Relaxed surfaces of WAl2O6 (P42/mnm)

Miller indices refer to the conventional cell with roughly a = 4.5 Å, c = 8.7 Å. A slab's termination, or an adsorbate's site, needn't be the most stable one. Unless it was free, the lattice is the bulk crystal's, which may come from another functional.

A (110) slab (12 Al, 36 O and 6 W atoms), relaxed in r2SCAN:
54
Lattice="6.3437 0 0 0 8.6049 0 0 0 24.951" pbc="T T F"
O 0 0 7.303
O 3.172 2.809 8.107
O 3.172 5.796 8.107
W 0 0 9.008
W 3.172 4.302 9.088
O 1.276 1.47 9.212
O 5.067 1.47 9.212
O 1.185 4.302 9.158
O 5.159 4.302 9.158
O 1.276 7.135 9.212
O 5.067 7.135 9.212
Al 3.172 1.579 9.514
Al 0 2.876 9.458
Al 0 5.729 9.458
Al 3.172 7.026 9.514
O 3.172 0 10.431
O 3.172 2.96 10.619
O 3.172 5.645 10.619
O 0 0 11.196
O 0 2.853 11.243
O 0 5.752 11.243
W 3.172 0 12.476
Al 0 1.309 12.476
O 1.934 1.416 12.476
O 4.41 1.416 12.476
Al 3.172 2.929 12.476
W 0 4.302 12.476
O 1.9 4.302 12.476
O 4.444 4.302 12.476
Al 3.172 5.676 12.476
O 1.934 7.189 12.476
O 4.41 7.189 12.476
Al 0 7.296 12.476
O 0 2.853 13.708
O 0 5.752 13.708
O 0 0 13.755
O 3.172 2.96 14.332
O 3.172 5.645 14.332
O 3.172 0 14.52
Al 3.172 1.579 15.437
Al 3.172 7.026 15.437
Al 0 2.876 15.493
Al 0 5.729 15.493
O 1.276 1.47 15.739
O 5.067 1.47 15.739
O 1.276 7.135 15.739
O 5.067 7.135 15.739
O 1.185 4.302 15.793
O 5.159 4.302 15.793
W 0 0 15.943
W 3.172 4.302 15.863
O 3.172 2.809 16.844
O 3.172 5.796 16.844
O 0 0 17.648

A (110) slab with CO added as an adsorbate (12 Al, 1 C, 37 O and 6 W atoms), relaxed in r2SCAN with the first 33 atoms held:
56
Lattice="6.3437 0 0 0 8.6049 0 0 0 24.951" pbc="T T F"
O 0 0 6.053
O 3.172 2.809 6.857
O 3.172 5.796 6.857
W 0 0 7.758
W 3.172 4.302 7.838
O 1.185 4.302 7.908
O 5.159 4.302 7.908
O 1.276 1.47 7.962
O 5.067 1.47 7.962
O 1.276 7.135 7.962
O 5.067 7.135 7.962
Al 0 2.876 8.208
Al 0 5.729 8.208
Al 3.172 1.579 8.264
Al 3.172 7.026 8.264
O 3.172 0 9.181
O 3.172 2.96 9.369
O 3.172 5.645 9.369
O 0 0 9.946
O 0 2.853 9.993
O 0 5.752 9.993
W 3.172 0 11.226
Al 0 1.309 11.226
O 1.934 1.416 11.226
O 4.41 1.416 11.226
Al 3.172 2.929 11.226
W 0 4.302 11.226
O 1.9 4.302 11.226
O 4.444 4.302 11.226
Al 3.172 5.676 11.226
O 1.934 7.189 11.226
O 4.41 7.189 11.226
Al 0 7.296 11.226
O 0 0 12.51
O 0 2.853 12.457
O 0 5.752 12.457
O 3.172 2.947 13.095
O 3.172 5.656 13.094
O 3.173 0 13.242
Al 3.173 1.55 14.217
Al 0.001 2.88 14.238
Al 0.001 5.727 14.239
Al 3.173 7.053 14.213
O 1.271 1.473 14.485
O 5.074 1.474 14.486
O 1.183 4.303 14.546
O 5.16 4.303 14.545
O 1.272 7.133 14.484
O 5.073 7.132 14.485
W 3.172 4.303 14.606
W 0.001 0.001 14.673
O 3.172 2.816 15.605
O 3.172 5.792 15.603
C 3.174 0.02 16.38
O 6.342 0 16.388
O 3.176 0.015 17.499

A (110) slab (12 Al, 36 O and 6 W atoms), relaxed in HSE06+D4 with the first 33 atoms held:
54
Lattice="6.3437 0 0 0 8.6049 0 0 0 24.951" pbc="T T F"
O 0 0 6.053
O 3.172 2.809 6.857
O 3.172 5.796 6.857
W 0 0 7.758
W 3.172 4.302 7.838
O 1.185 4.302 7.908
O 5.159 4.302 7.908
O 1.276 1.47 7.962
O 5.067 1.47 7.962
O 1.276 7.135 7.962
O 5.067 7.135 7.962
Al 0 2.876 8.208
Al 0 5.729 8.208
Al 3.172 1.579 8.264
Al 3.172 7.026 8.264
O 3.172 0 9.181
O 3.172 2.96 9.369
O 3.172 5.645 9.369
O 0 0 9.946
O 0 2.853 9.993
O 0 5.752 9.993
W 3.172 0 11.226
Al 0 1.309 11.226
O 1.934 1.416 11.226
O 4.41 1.416 11.226
Al 3.172 2.929 11.226
W 0 4.302 11.226
O 1.9 4.302 11.226
O 4.444 4.302 11.226
Al 3.172 5.676 11.226
O 1.934 7.189 11.226
O 4.41 7.189 11.226
Al 0 7.296 11.226
O 0 2.859 12.443
O 0 5.746 12.443
O 0 0 12.497
O 3.172 2.966 13.073
O 3.172 5.639 13.073
O 3.172 0 13.252
Al 3.172 1.581 14.163
Al 0 2.877 14.223
Al 0 5.728 14.223
Al 3.172 7.024 14.163
O 1.274 1.467 14.46
O 5.07 1.467 14.46
O 1.187 4.302 14.519
O 5.157 4.302 14.519
O 1.274 7.138 14.46
O 5.07 7.138 14.46
W 3.172 4.302 14.589
W 0 0 14.658
O 3.172 2.816 15.564
O 3.172 5.789 15.564
O 0 0 16.353

A (110) slab with CO added as an adsorbate (12 Al, 1 C, 37 O and 6 W atoms), relaxed in HSE06+D4 with the first 33 atoms held:
56
Lattice="6.3437 0 0 0 8.6049 0 0 0 24.951" pbc="T T F"
O 0 0 6.053
O 3.172 2.809 6.857
O 3.172 5.796 6.857
W 0 0 7.758
W 3.172 4.302 7.838
O 1.185 4.302 7.908
O 5.159 4.302 7.908
O 1.276 1.47 7.962
O 5.067 1.47 7.962
O 1.276 7.135 7.962
O 5.067 7.135 7.962
Al 0 2.876 8.208
Al 0 5.729 8.208
Al 3.172 1.579 8.264
Al 3.172 7.026 8.264
O 3.172 0 9.181
O 3.172 2.96 9.369
O 3.172 5.645 9.369
O 0 0 9.946
O 0 2.853 9.993
O 0 5.752 9.993
W 3.172 0 11.226
Al 0 1.309 11.226
O 1.934 1.416 11.226
O 4.41 1.416 11.226
Al 3.172 2.929 11.226
W 0 4.302 11.226
O 1.9 4.302 11.226
O 4.444 4.302 11.226
Al 3.172 5.676 11.226
O 1.934 7.189 11.226
O 4.41 7.189 11.226
Al 0 7.296 11.226
O 0 2.859 12.442
O 0 5.746 12.442
O 0 0 12.502
O 3.172 2.954 13.086
O 3.172 5.649 13.084
O 3.172 0 13.226
Al 3.172 1.554 14.192
Al 0 2.88 14.219
Al 0 5.726 14.219
Al 3.172 7.05 14.188
O 1.268 1.47 14.456
O 5.077 1.471 14.456
O 1.185 4.303 14.521
O 5.157 4.303 14.521
O 1.268 7.136 14.455
O 5.076 7.135 14.455
W 0 0.001 14.639
W 3.172 4.303 14.582
O 3.172 2.823 15.575
O 3.172 5.784 15.573
O 6.343 0 16.342
C 3.165 0.012 16.36
O 3.184 0.008 17.474
